Relaxed surfaces of AgKIn2S4 (I-42m)

Miller indices refer to the conventional cell with roughly a = 5.7 Å, c = 13.3 Å. A slab's termination, or an adsorbate's site, needn't be the most stable one. Unless it was free, the lattice is the bulk crystal's, which may come from another functional.

A (110) slab (3 Ag, 6 In, 3 K and 12 S atoms), relaxed in r2SCAN+rVV10:
24
Lattice="7.8333 0 0 -3.744 6.8806 0 0 0 27.5662" pbc="T T F"
S -2.472 6.286 7.566
Ag 3.344 6.373 8.8
K 2.386 2.135 8.881
In -1.073 5.116 9.081
S 1.078 6.404 9.548
S -0.78 2.733 9.631
S -1.966 5.783 11.472
In 6.01 3.262 11.792
In 0.29 6.871 11.835
S 3.645 2.456 11.875
S -0.478 2.713 13.783
Ag 2.076 3.314 13.783
S 1.421 5.893 13.783
K -3.569 6.702 13.783
S 3.645 2.456 15.692
In 0.29 6.871 15.731
In 6.01 3.262 15.774
S -1.966 5.783 16.094
S -0.78 2.733 17.935
S 1.078 6.404 18.018
In -1.073 5.116 18.485
K 2.386 2.135 18.685
Ag 3.344 6.373 18.766
S -2.472 6.286 20

A (105) slab (10 Ag, 20 In, 10 K and 40 S atoms), relaxed in r2SCAN+rVV10 with the first 26 atoms held:
80
Lattice="11.3195 0 0 -2.8299 15.67 0 0 0 27.7789" pbc="T T F"
In 0 12.006 12.065
In 5.66 12.006 12.065
S 1.569 7.41 12.644
S 7.229 7.41 12.644
K 0 2.894 12.673
K 5.66 2.894 12.673
S -1.261 14.047 12.702
S 4.399 14.047 12.702
In 2.83 9.451 13.281
In 8.49 9.451 13.281
S 4.091 5.133 13.728
S 9.75 5.133 13.728
Ag 2.83 0.338 13.889
Ag 8.49 0.338 13.889
S 1.261 11.214 14.051
S 6.92 11.214 14.051
In 0 6.896 14.497
In 5.66 6.896 14.497
S 1.569 2.299 15.076
S 7.229 2.299 15.076
S -1.261 8.937 15.135
S 4.399 8.937 15.135
K 2.83 13.453 15.106
K 8.49 13.453 15.106
In 2.83 4.341 15.714
In 8.49 4.341 15.714
K 1.252 14.898 7.455
S 9.822 2.229 7.807
S 4.045 2.326 7.851
S 4.016 15.234 8.885
S -1.592 15.381 8.851
In 5.145 4.048 9.11
In 10.507 4.122 9.073
S 9.812 6.383 9.279
S 4.34 6.265 9.381
In 8.314 1.394 9.549
In 2.467 1.658 9.647
K 1.295 7.629 9.562
K 6.907 7.936 9.618
S 6.87 12.833 10.024
S 1.216 12.88 10.037
S 1.399 3.838 10.232
S 7.267 3.597 10.264
Ag 2.882 11.315 10.426
Ag 8.532 11.282 10.454
In 8.46 14.676 10.821
In 2.759 14.751 10.917
Ag 3.117 5.582 11.445
Ag 8.797 5.662 11.435
S -1.185 9.872 11.362
S 4.453 9.883 11.355
S 9.676 0.739 11.589
S 3.937 0.833 11.595
S 1.109 15.517 16.182
S 6.843 15.604 16.191
Ag 5.975 10.686 16.343
Ag 0.291 10.754 16.337
S 1.645 6.474 16.419
S 7.282 6.464 16.422
In 5.591 1.596 16.864
In -0.033 1.671 16.956
Ag 5.716 5.024 17.347
Ag 0.036 5.074 17.332
S -1.422 12.513 17.542
S 4.429 12.741 17.518
S 4.045 3.469 17.745
S 9.7 3.512 17.753
In -0.36 14.694 18.13
K 4.083 8.437 18.157
K -1.537 8.685 18.218
In 5.48 14.944 18.229
S 1.502 10.078 18.408
S 6.992 9.966 18.497
In 7.691 12.225 18.706
In 2.306 12.296 18.672
S 1.239 0.969 18.925
S 6.845 1.107 18.895
S 1.212 14.022 19.93
S 6.993 14.116 19.97
K 4.082 1.448 20.328

A (105) slab (16 Ag, 32 In, 16 K and 64 S atoms), relaxed in r2SCAN+rVV10 with the first 26 atoms held:
128
Lattice="11.3195 0 0 -2.8299 15.67 0 0 0 35.0753" pbc="T T F"
In 2.83 4.341 15.714
In 8.49 4.341 15.714
S 4.091 0.023 16.16
S 9.75 0.023 16.16
Ag 0 10.898 16.322
Ag 5.66 10.898 16.322
S 1.261 6.103 16.483
S 6.92 6.103 16.483
In 0 1.785 16.93
In 5.66 1.785 16.93
K 2.83 8.343 17.538
K 8.49 8.343 17.538
S -1.261 12.859 17.509
S 4.399 12.859 17.509
S 4.399 3.826 17.567
S 10.059 3.826 17.567
In 0 14.9 18.146
In 5.66 14.9 18.146
S 1.261 10.582 18.592
S 6.92 10.582 18.592
Ag 0 5.787 18.754
Ag 5.66 5.787 18.754
S 1.261 0.992 18.915
S 6.92 0.992 18.915
In 2.83 12.345 19.362
In 8.49 12.345 19.362
K 1.106 14.814 7.4
S 9.607 2.064 7.662
S 3.922 2.253 7.756
S -1.704 15.335 8.788
S 3.845 15.073 8.879
In 10.149 3.982 8.976
In 5.082 3.891 9.064
S 9.569 6.294 9.2
S 4.272 6.125 9.317
K 1.229 7.05 9.434
In 8.167 1.226 9.452
In 2.265 1.689 9.513
K 6.798 7.885 9.55
S 1.118 3.826 10.001
S 1.044 12.868 10.028
S 6.742 12.859 9.988
S 7.231 3.475 10.129
Ag 2.761 11.341 10.414
Ag 8.385 11.282 10.449
In 8.337 14.682 10.762
In 2.509 14.776 10.899
S -1.312 9.864 11.332
S 4.404 9.95 11.309
S 9.583 0.768 11.534
S 3.804 0.988 11.523
Ag 9.046 5.863 11.543
Ag 3.562 5.783 11.597
In 5.524 12.121 12.044
In -0.156 11.998 12.055
S 1.544 7.39 12.535
K 0.138 2.831 12.618
S 7.135 7.452 12.574
K 5.876 2.801 12.666
S -1.433 14.039 12.66
S 4.117 14.08 12.727
In 2.841 9.368 13.221
In 8.455 9.404 13.288
Ag 8.514 0.287 13.843
Ag 2.843 0.361 13.831
S 4.247 5.018 13.813
S 9.838 5.075 13.759
S 1.263 11.175 13.931
S 6.905 11.262 13.959
In 0.041 6.912 14.458
In 5.681 6.923 14.499
S 1.58 2.296 15.102
S 7.284 2.265 15.136
S -1.262 8.931 15.134
S 4.382 8.943 15.129
K 8.464 13.436 15.142
K 2.716 13.355 15.196
K 2.648 3.377 19.836
K 8.42 3.298 19.91
S -1.246 7.796 19.935
S 7.29 14.416 19.927
S 4.339 7.725 19.963
S 1.563 14.388 20
In 5.687 9.73 20.574
In -0.003 9.84 20.616
S 6.943 5.514 21.1
Ag 0.037 0.666 21.233
Ag 5.455 0.823 21.17
S 1.167 5.484 21.17
S 4.242 11.634 21.258
S -1.484 11.693 21.331
In 2.739 7.324 21.838
In 8.52 7.332 21.812
K 5.328 14.285 22.026
S 4.133 2.773 22.286
S 9.744 2.542 22.417
S 1.479 9.318 22.544
S 7.155 9.263 22.501
K 0.507 13.57 22.628
In -0.226 4.549 23.039
In 5.518 4.729 22.988
S 1.258 0.066 23.39
Ag 3.628 10.745 23.444
Ag 8.718 11.19 23.542
S 6.379 0.25 23.624
S 10.013 6.735 23.773
S 4.33 6.835 23.753
In 2.711 1.934 24.184
In 8.059 1.978 24.288
S 6.935 13.172 24.307
Ag 2.732 5.372 24.624
Ag 8.336 5.379 24.643
S 1.102 3.753 25.016
S 6.603 3.892 25.08
In 7.996 15.242 25.186
S 1.276 12.964 25.45
K 6.856 8.779 25.523
K 1.217 9.669 25.649
S 4.295 10.482 25.738
S -1.771 10.486 25.789
In 5.018 12.761 25.809
In 2.388 15.198 25.806
S 9.578 1.446 26.101
In -1.049 12.726 26.126
S 3.812 1.458 26.316
S 4.239 14.505 27.245
S -2.205 14.467 27.266
K 0.997 1.862 27.656

A (102) slab (5 Ag, 10 In, 5 K and 20 S atoms), relaxed in r2SCAN+rVV10 with the first 8 atoms held:
40
Lattice="5.6598 0 0 0 17.5929 0 0 0 24.7588" pbc="T T F"
S 4.399 8.033 12.113
S 4.091 16.631 12.349
K 0 1.513 12.379
S 4.091 3.989 12.41
In 0 5.911 12.379
Ag 0 10.31 12.379
In 0 14.708 12.379
S 4.399 12.586 12.646
K 0.555 5.304 7.479
S 4.984 11.805 7.522
S 4.296 2.97 7.916
S 4.139 7.741 8.119
S 4.222 16.316 8.204
Ag 5.407 14.018 8.442
In 5.251 0.916 8.583
In 5.419 9.757 8.615
K 2.929 12.236 9.789
S 1.65 1.138 9.891
Ag 3.161 3.556 10.041
In 2.854 7.589 10.247
In 2.786 16.555 10.229
S 1.494 9.687 10.331
S 1.307 14.614 10.327
S 1.46 5.569 10.36
S 1.307 6.005 14.432
S 1.494 10.932 14.428
S 1.46 15.051 14.399
In 2.786 4.065 14.53
In 2.854 13.03 14.512
Ag 3.161 17.063 14.718
S 1.65 1.889 14.868
K 2.929 8.383 14.97
In 5.419 10.862 16.144
In 5.251 2.11 16.176
Ag 5.407 6.601 16.316
S 4.222 4.303 16.555
S 4.139 12.879 16.64
S 4.296 0.057 16.843
S 4.984 8.815 17.237
K 0.555 15.316 17.28

A (213) slab (5 Ag, 10 In, 5 K and 20 S atoms), relaxed in r2SCAN+rVV10 with the first 15 atoms held:
40
Lattice="7.8333 0 0 2.0447 12.4894 0 0 0 26.0329" pbc="T T F"
In 7.661 0.028 11.087
S 2.098 4.355 11.309
K 3.744 1.952 11.638
In 7.661 3.875 12.19
S 6.301 5.952 12.208
S 2.098 7.782 12.292
Ag 3.744 5.799 12.741
S 6.524 9.902 12.95
In 7.661 7.723 13.292
S 2.098 12.049 13.514
K 3.744 9.646 13.843
S 4.256 1.157 14.413
In 7.661 11.57 14.394
S 7.887 2.988 14.496
Ag 1.699 1.004 14.946
S 7.913 3.848 7.871
S 3.53 3.793 7.961
S 9.025 7.528 8.299
In 1.697 2.307 8.814
Ag 5.686 3.31 8.824
K 6 6.673 8.784
In 1.817 5.359 9.001
S 8.572 10.977 9.592
S 2.024 0.192 9.861
In 2.149 8.972 10.051
S 4.528 8.849 10.205
Ag 6.318 10.4 10.183
S 6.521 2.18 10.884
S 3.943 4.981 15.046
In 5.546 3.108 15.309
S 7.802 7.062 15.731
In 5.582 6.213 16.425
Ag 1.699 8.716 16.636
K 1.41 4.532 16.784
S 7.843 10.716 16.799
S 4.167 8.288 17.01
In 5.412 10.41 16.985
S 3.928 12.22 17.191
S 6.094 4.011 17.637
K 6.996 0.91 17.87

A (103) slab (6 Ag, 12 In, 6 K and 24 S atoms), relaxed in r2SCAN+rVV10 with the first 18 atoms held:
48
Lattice="11.1994 0 0 2.8602 10.9522 0 0 0 26.1115" pbc="T T F"
Ag 6.909 1.12 11.297
Ag 8.339 6.597 11.297
S 9.334 1.79 12.014
S 10.764 7.266 12.014
In 11.079 0.032 12.176
In 12.509 5.508 12.176
S 2.105 1.072 12.531
S 3.535 6.548 12.531
K 5.479 4.419 13.056
K 6.909 9.895 13.056
S 8.216 5.326 13.581
S 9.646 10.802 13.581
In 9.649 3.33 13.935
In 11.079 8.806 13.935
S 12.03 4.011 14.098
S 13.46 9.487 14.098
Ag 2.619 2.241 14.814
Ag 4.049 7.717 14.814
S 3.005 0.999 8.387
S 4.098 6.251 8.442
K 10.867 7.496 8.965
Ag 4.017 10.702 9.049
K 9.686 2.503 9.092
S 8.268 5.207 9.145
In 5.933 4.949 9.268
In 7.467 10.335 9.342
S 9.796 10.463 9.271
S 1.143 4.224 10.06
S 13.536 9.511 10.138
In 4.078 7.702 10.411
In 2.755 2.458 10.499
S 5.223 2.912 10.529
S 6.525 8.388 10.533
S 4.995 2.93 15.545
In 6.932 1.36 15.611
S 6.469 8.448 15.62
In 8.264 6.619 15.697
S 10.682 7.318 15.968
S 9.193 2.123 16.051
In 5.293 5.065 16.816
S 3.318 6.325 16.845
In 6.684 10.611 16.79
S 1.921 1.011 16.975
K 13.466 10.236 17.036
K 12.099 4.321 17.134
Ag 9.837 9.18 17.077
S 7.524 5.349 17.648
S 6.019 0.235 17.753

A (305) slab (14 Ag, 28 In, 14 K and 56 S atoms), relaxed in r2SCAN+rVV10 with the first 44 atoms held:
112
Lattice="11.3195 0 0 -2.8299 24.6638 0 0 0 26.3768" pbc="T T F"
K 2.83 12.654 11.257
K 8.49 12.654 11.257
S 1.261 10.186 11.444
S 6.92 10.186 11.444
In 2.83 8.273 11.643
In 8.49 8.273 11.643
S 1.569 1.601 11.964
S 7.229 1.601 11.964
Ag 2.83 3.892 12.029
Ag 8.49 3.892 12.029
S 1.569 6.183 12.095
S 7.229 6.183 12.095
In 0 24.175 12.416
In 5.66 24.175 12.416
S -1.569 22.262 12.615
S 4.091 22.262 12.615
K 0 19.793 12.802
K 5.66 19.793 12.802
S -1.569 17.325 12.989
S 4.091 17.325 12.989
In 0 15.412 13.188
In 5.66 15.412 13.188
S 4.399 8.74 13.509
S 10.059 8.74 13.509
Ag 0 11.031 13.575
Ag 5.66 11.031 13.575
S -1.261 13.322 13.64
S 4.399 13.322 13.64
In 0 6.65 13.961
In 5.66 6.65 13.961
S 4.091 4.737 14.16
S 9.75 4.737 14.16
K 0 2.269 14.347
K 5.66 2.269 14.347
S 1.261 24.464 14.534
S 6.92 24.464 14.534
In 2.83 22.551 14.734
In 8.49 22.551 14.734
S 1.569 15.879 15.054
S 7.229 15.879 15.054
Ag 2.83 18.17 15.12
Ag 8.49 18.17 15.12
S 1.569 20.461 15.186
S 7.229 20.461 15.186
S 11.238 0.613 7.671
K 7.187 22.163 7.65
K 0.116 23.741 7.676
S 6.684 0.776 7.998
S -1.224 20.962 8.261
S 4.435 20.964 8.32
S -1.16 12.165 8.665
S 4.511 12.182 8.663
In 8.907 1.052 8.755
S -1.403 16.719 8.858
S 4.232 16.659 8.908
In -0.337 18.902 9.073
In 5.186 18.884 9.116
K 0.373 5.553 9.341
K 5.964 5.588 9.344
Ag -0.353 14.312 9.396
Ag 5.352 14.291 9.44
S 3.995 8.109 9.458
S 9.667 8.08 9.457
In -0.445 10.176 9.702
In 5.219 10.193 9.699
S 9.855 3.068 9.934
S 4.094 3.272 9.903
In 0.225 1.187 10.051
In 5.49 1.336 10.145
Ag 3.09 21.837 10.205
S 1.701 19.236 10.371
S 7.321 19.219 10.352
Ag -2.341 21.37 10.438
S 1.422 23.795 10.446
S 7.051 23.848 10.416
In 2.78 17.052 10.885
In 8.481 17.077 10.859
S 1.259 15.147 11.105
S 6.957 15.17 11.116
S 1.535 11.788 15.522
In 8.491 13.814 15.464
In 2.878 13.876 15.479
S 7.277 11.625 15.586
S 1.287 6.662 16.018
S 6.765 6.873 16.129
In 8.437 5.144 16.247
Ag 2.302 0.409 16.269
K 2.832 9.193 16.269
In 3.114 4.992 16.436
Ag 8.202 0.298 16.5
In -0.46 20.631 16.549
In 5.2 20.669 16.545
S -1.53 22.819 16.827
S 1.724 2.748 16.894
S 4.112 22.854 16.853
S 8.661 2.666 17.007
In 5.393 11.884 17.133
In -0.258 11.887 17.188
S -1.406 18.596 17.218
S 4.266 18.625 17.207
In -0.419 3.674 17.487
S 4.231 13.982 17.542
Ag -0.105 7.885 17.644
S -1.509 13.949 17.558
K 7.957 9.222 17.74
K 0.596 16.393 17.902
K 6.326 16.469 17.902
Ag 4.863 7.604 18.12
S 9.874 5.733 18.233
S 4.083 5.4 18.538
S 4.926 10.007 18.487
S -0.537 10.033 18.598

A (103) slab (6 Ag, 12 In, 6 K and 24 S atoms), relaxed in r2SCAN+rVV10 with the first 18 atoms held:
48
Lattice="5.6598 0 0 0 21.672 0 0 0 26.1115" pbc="T T F"
Ag 2.83 6.402 11.297
Ag 0 17.238 11.297
S 1.569 8.579 12.014
S 4.399 19.415 12.014
In 2.83 10.711 12.176
In 0 21.547 12.176
S 4.091 1.765 12.531
S 1.261 12.601 12.531
K 0 4.185 13.056
K 2.83 15.021 13.056
S 4.091 6.604 13.581
S 1.261 17.44 13.581
In 0 8.494 13.935
In 2.83 19.33 13.935
S 4.399 10.626 14.098
S 1.569 21.462 14.098
Ag 2.83 1.967 14.814
Ag 0 12.803 14.814
S 3.973 2.686 8.346
S 1.3 13.195 8.493
K 4.22 18.906 8.907
Ag 5.625 1.185 9.013
K 0.907 9.139 9.089
S 4.268 6.877 9.186
S 1.51 17.504 9.234
In 5.07 4.709 9.306
In 2.199 15.23 9.33
S 4.053 10.909 10.048
S 1.539 21.554 10.136
In 2.725 2.075 10.479
S 1.525 4.272 10.518
In 5.495 12.832 10.455
S 4.373 15.121 10.541
S 1.543 4.084 15.571
S 4.355 14.933 15.594
In 5.555 17.131 15.633
In 2.665 6.373 15.657
S 4.369 19.323 15.976
S 1.223 8.296 16.064
In 5.029 3.976 16.782
In 2.241 14.496 16.806
S 4.34 1.701 16.877
S 1.438 12.329 16.925
K 3.737 10.067 17.023
Ag 2.795 18.02 17.099
K 1.39 0.299 17.204
S 4.13 6.01 17.618
S 1.143 16.52 17.765

A (103) slab (3 Ag, 6 In, 3 K and 12 S atoms), relaxed in r2SCAN+rVV10 with the first 8 atoms held:
24
Lattice="5.6598 0 0 -2.8299 10.836 0 0 0 25.3949" pbc="T T F"
Ag 2.83 6.402 11.297
S 1.569 8.579 12.014
In 2.83 10.711 12.176
S 4.091 1.765 12.531
K 0 4.185 13.056
S -1.569 6.604 13.581
In 0 8.494 13.935
S -1.261 10.626 14.098
S 3.896 2.675 8.33
Ag -0.069 1.209 8.975
K 1.149 8.441 9.015
S -1.511 6.838 9.076
In -0.684 4.666 9.323
S -1.316 10.746 10.083
In 2.704 2.07 10.518
S 1.474 4.302 10.462
Ag 2.904 1.811 15.02
S 1.63 4.086 15.5
In 2.686 6.342 15.702
S 1.303 8.347 16.008
In -0.508 3.915 16.791
S 4.543 1.64 16.877
K -1.862 10.133 17.099
S -1.394 6.002 17.559

A (101) slab (6 Ag, 12 In, 6 K and 24 S atoms), relaxed in r2SCAN+rVV10 with the first 22 atoms held:
48
Lattice="7.8333 0 0 -3.744 10.5551 0 0 0 31.2132" pbc="T T F"
S 4.143 2.782 12.114
S -1.646 8.059 12.114
In 1.872 2.31 12.998
In 3.917 7.587 12.998
S 0.735 4.433 13.597
S 2.78 9.711 13.597
K 5.789 3.827 14.302
K 0 9.105 14.302
S 2.098 0.87 15.007
S 4.143 6.147 15.007
In 7.661 0.067 15.607
In 1.872 5.344 15.607
S 6.301 1.946 16.491
S 0.512 7.223 16.491
Ag 3.744 1.584 16.911
Ag -2.045 6.862 16.911
S 2.098 3.574 17.332
S 4.143 8.851 17.332
In -0.173 3.102 18.215
In 1.872 8.379 18.215
S -1.31 5.225 18.815
S 0.735 10.503 18.815
S -2.897 10.278 8.149
S 3.066 3.733 8.331
K 2.255 8.242 8.566
K 6.275 2.185 8.769
In 2.3 1.642 9.127
S -1.438 5.139 9.643
S 0.335 10.453 9.753
In -1.998 9.552 10.323
In 4.161 4.686 10.416
S 0.665 1.298 11.111
S 2.651 6.563 11.128
Ag 0.18 5.588 11.389
Ag 5.389 0.522 11.847
K -2.18 10.292 19.504
K 3.801 4.208 19.942
S 2.171 6.801 20.042
S -0.15 2.057 20.453
In 5.629 0.875 20.818
In -0.071 5.933 20.864
Ag 3.71 8.033 21.55
S -1.663 7.915 21.552
S 3.372 1.431 21.904
Ag 1.669 3.098 22.304
In -0.109 9.54 22.311
S 2.275 9.76 22.656
S 0.461 5.001 22.969

A (101) slab (8 Ag, 16 In, 8 K and 32 S atoms), relaxed in r2SCAN+rVV10 with the first 22 atoms held:
64
Lattice="7.8333 0 0 -3.744 10.5551 0 0 0 36.4309" pbc="T T F"
S 2.098 0.87 15.007
S 4.143 6.147 15.007
In 7.661 0.067 15.607
In 1.872 5.344 15.607
S 6.301 1.946 16.491
S 0.512 7.223 16.491
Ag 3.744 1.584 16.911
Ag -2.045 6.862 16.911
S 2.098 3.574 17.332
S 4.143 8.851 17.332
In -0.173 3.102 18.215
In 1.872 8.379 18.215
S -1.31 5.225 18.815
S 0.735 10.503 18.815
K 3.744 4.619 19.52
K -2.045 9.897 19.52
S 0.054 1.662 20.225
S 2.098 6.94 20.225
In 5.616 0.859 20.824
In -0.173 6.137 20.824
S 4.256 2.738 21.708
S -1.533 8.015 21.708
S 3.038 3.559 8.301
S -2.938 10.141 8.293
K 2.213 8.196 8.484
K 6.284 1.997 8.825
In 2.287 1.508 9.215
S -1.43 4.978 9.499
S 0.301 10.307 9.866
In 4.163 4.629 10.302
In -2.023 9.417 10.473
S 2.605 6.489 11.007
S 0.733 1.222 11.24
Ag 0.203 5.523 11.196
Ag 5.354 0.528 11.896
S 4.186 2.801 12.08
S -1.784 7.658 12.059
In 3.755 7.483 12.965
In 1.958 2.392 13.056
S 0.836 4.529 13.535
S 2.792 9.712 13.569
K 5.887 3.865 14.233
K -0.097 8.984 14.152
Ag 1.622 2.459 22.183
Ag 3.741 7.567 22.274
S 2.283 9.718 22.543
S 0.101 4.512 22.755
In -0.009 9.171 23.222
In 5.564 4.048 23.35
S 2.336 0.547 23.846
S 4.349 6.018 24.296
K 7.417 0.177 24.966
S 0.27 7.682 25.12
S 5.523 2.466 25.321
K 1.612 4.997 25.754
In 3.389 1.443 25.892
In -1.9 6.857 26.099
Ag 1.766 8.668 26.841
Ag 6.326 3.926 26.968
S 1.247 2.047 27.081
S 4.232 8.51 27.202
In -2.094 10.278 27.781
S 0.315 10.481 27.825
S -0.79 5.867 28.006

A (305) slab (14 Ag, 28 In, 14 K and 56 S atoms), relaxed in r2SCAN+rVV10 with the first 42 atoms held:
112
Lattice="5.6598 0 0 0 49.3277 0 0 0 26.5083" pbc="T T F"
In 0 24.175 11.323
In 2.83 48.838 11.323
S 4.091 22.262 11.522
S 1.261 46.926 11.522
K 0 19.793 11.709
K 2.83 44.457 11.709
S 4.091 17.325 11.896
S 1.261 41.989 11.896
In 0 15.412 12.095
In 2.83 40.076 12.095
S 4.399 8.74 12.416
S 1.569 33.403 12.416
Ag 0 11.031 12.482
S 4.399 13.322 12.547
Ag 2.83 35.695 12.482
S 1.569 37.986 12.547
In 0 6.65 12.868
In 2.83 31.314 12.868
S 4.091 4.737 13.067
S 1.261 29.401 13.067
K 0 2.269 13.254
K 2.83 26.932 13.254
S 1.261 24.464 13.441
S 4.091 49.128 13.441
In 2.83 22.551 13.64
In 0 47.215 13.64
S 1.569 15.879 13.961
Ag 2.83 18.17 14.027
S 4.399 40.542 13.961
Ag 0 42.834 14.027
S 1.569 20.461 14.093
S 4.399 45.125 14.093
In 2.83 13.789 14.413
In 0 38.453 14.413
S 1.261 11.876 14.612
S 4.091 36.54 14.612
K 2.83 9.407 14.799
K 0 34.071 14.799
S 1.261 6.939 14.986
S 4.091 31.603 14.986
In 2.83 5.026 15.186
In 0 29.69 15.186
S 1.941 36.533 7.615
S 5.112 11.963 7.674
K 0.714 5.593 8.05
K 3.688 30.097 8.019
S 1.352 32.539 8.521
Ag 3.002 38.395 8.548
S 4.15 7.898 8.584
K 2.321 12.78 8.604
S 4.339 3.381 8.692
S 1.507 28.065 8.692
In 5.321 10.018 8.884
In 2.544 34.617 8.878
S 4.48 44.065 9.029
S 1.68 19.36 9.101
S 1.397 23.852 9.302
S 4.201 48.518 9.276
In 5.279 1.383 9.522
In 2.433 26.052 9.523
Ag 2.442 21.516 9.802
Ag 5.256 46.233 9.784
S 1.099 15.361 9.908
S 4.055 40.029 9.908
K 0.099 37.464 9.955
In 2.392 17.374 10.138
In 5.358 42.175 10.065
S 1.545 10.288 10.514
S 4.358 34.849 10.485
In 2.787 8.147 10.626
In 0.025 32.716 10.616
S 1.668 1.661 10.83
Ag 3.147 4.071 10.754
S 4.493 26.333 10.829
Ag 0.312 28.677 10.789
S 1.46 6.103 10.942
S 4.275 30.745 10.917
S 4.275 23.12 15.592
S 1.46 47.762 15.566
S 1.668 2.876 15.678
Ag 0.312 25.188 15.719
S 4.493 27.532 15.679
Ag 3.147 0.467 15.754
In 0.025 21.148 15.892
In 2.787 45.718 15.882
S 4.358 19.016 16.024
S 1.545 43.576 15.994
In 5.358 11.69 16.443
In 2.392 36.491 16.371
S 4.055 13.835 16.6
K 0.099 16.401 16.553
S 1.099 38.504 16.6
Ag 5.256 7.631 16.724
Ag 2.442 32.349 16.706
In 5.279 3.154 16.986
In 2.433 27.813 16.986
S 4.201 5.347 17.233
S 1.397 30.013 17.206
S 1.68 34.504 17.407
S 4.48 9.8 17.479
In 2.544 19.247 17.63
In 5.321 43.847 17.625
S 4.339 1.156 17.817
S 1.507 25.8 17.816
K 2.321 41.085 17.904
S 4.15 45.967 17.924
Ag 3.002 15.469 17.96
S 1.352 21.326 17.987
K 3.688 23.768 18.489
K 0.714 48.272 18.459
S 5.112 41.901 18.834
S 1.941 17.331 18.893
